Relaxed surfaces of InSCl (Pbca)

Miller indices refer to the conventional cell with roughly a = 6.8 Å, b = 6.5 Å, c = 17.2 Å. A slab's termination, or an adsorbate's site, needn't be the most stable one. Unless it was free, the lattice is the bulk crystal's, which may come from another functional.

A (001) slab (8 Cl, 8 In and 8 S atoms), relaxed in r2SCAN:
24
Lattice="6.4638 0 0 0 6.8425 0 0 0 27.6287" pbc="T T F"
Cl 5.011 0.561 7.116
Cl 1.779 2.86 7.116
S 5.178 3.915 8.889
S 1.947 6.349 8.889
In 2.677 3.957 8.96
In 5.909 6.307 8.96
In 2.678 0.532 11.061
S 5.174 0.502 11.128
S 1.942 2.92 11.128
In 5.909 2.889 11.061
Cl 4.944 4.063 12.833
Cl 1.712 6.201 12.833
Cl 4.752 0.642 14.795
Cl 1.52 2.78 14.795
S 4.522 3.923 16.501
S 1.29 6.341 16.501
In 0.554 3.953 16.567
In 3.786 6.31 16.567
In 0.555 0.535 18.669
S 4.517 0.494 18.74
S 1.285 2.927 18.74
In 3.786 2.886 18.669
Cl 4.685 3.982 20.513
Cl 1.453 6.282 20.513

A (104) slab (32 Cl, 32 In and 32 S atoms), relaxed in r2SCAN:
96
Lattice="6.4638 0 0 0 31.3319 0 0 0 29.9039" pbc="T T F"
Cl 1.527 15.107 7.175
Cl 1.705 30.773 7.175
S 4.934 11.597 8.905
S 4.762 27.263 8.905
S 4.549 15.492 9.077
S 5.147 31.158 9.077
In 0.548 15.37 9.277
In 2.684 31.036 9.277
Cl 5.044 3.792 9.421
Cl 4.651 19.458 9.421
In 3.689 13.278 10.041
In 6.006 28.944 10.041
In 5.917 1.816 10.311
S 1.952 1.931 10.266
In 3.778 17.482 10.311
S 1.28 17.597 10.266
Cl 1.801 5.977 10.396
Cl 1.43 21.643 10.396
Cl 1.741 10.018 10.848
In 6.462 11.58 10.761
Cl 1.491 25.684 10.848
In 3.234 27.246 10.761
S 1.456 13.721 10.883
S 1.776 29.387 10.883
Cl 4.928 13.101 12.251
Cl 4.768 28.767 12.251
S 5.215 5.891 12.414
S 4.481 21.557 12.414
In 2.716 5.874 12.524
In 0.516 21.54 12.524
Cl 5.026 9.74 12.617
Cl 4.67 25.406 12.617
S 5.162 1.699 12.722
In 2.665 1.811 12.65
S 4.534 17.365 12.722
In 0.567 17.477 12.65
In 5.916 3.851 13.714
In 5.98 7.873 13.724
In 3.78 19.517 13.714
In 3.715 23.539 13.724
S 2.003 7.929 13.797
S 1.229 23.595 13.797
Cl 1.683 0.126 13.934
S 1.943 3.903 13.855
Cl 1.549 15.792 13.934
S 1.289 19.569 13.855
Cl 1.753 11.627 14.046
Cl 1.479 27.293 14.046
Cl 4.985 4.039 15.857
Cl 4.711 19.705 15.857
S 5.175 11.763 16.049
Cl 4.915 15.54 15.97
S 4.521 27.429 16.049
Cl 4.781 31.206 15.97
S 5.235 7.737 16.107
S 4.461 23.403 16.107
In 2.748 7.793 16.18
In 2.684 11.815 16.19
In 0.484 23.459 16.18
In 0.548 27.481 16.19
S 1.93 13.967 17.182
S 1.302 29.633 17.182
Cl 1.794 5.926 17.287
In 5.897 13.855 17.253
Cl 1.438 21.592 17.287
In 3.799 29.521 17.253
In 5.948 9.792 17.38
In 3.748 25.458 17.38
S 1.983 9.775 17.49
S 1.249 25.441 17.49
Cl 1.696 2.565 17.653
Cl 1.536 18.231 17.653
S 4.688 1.945 19.021
S 5.007 17.61 19.021
In 3.23 4.086 19.143
Cl 4.973 5.648 19.056
In 0.002 19.752 19.143
Cl 4.723 21.314 19.056
Cl 5.033 9.689 19.508
Cl 4.662 25.355 19.508
S 5.183 13.735 19.637
In 2.686 13.85 19.593
S 4.512 29.401 19.637
In 0.546 29.515 19.593
In 0.457 2.388 19.863
In 2.775 18.054 19.863
Cl 1.813 11.874 20.483
Cl 1.419 27.54 20.483
In 3.78 0.296 20.627
In 5.916 15.962 20.627
S 1.317 0.174 20.827
S 1.915 15.839 20.827
S 1.702 4.069 20.999
S 1.53 19.735 20.999
Cl 4.759 0.559 22.729
Cl 4.936 16.225 22.729
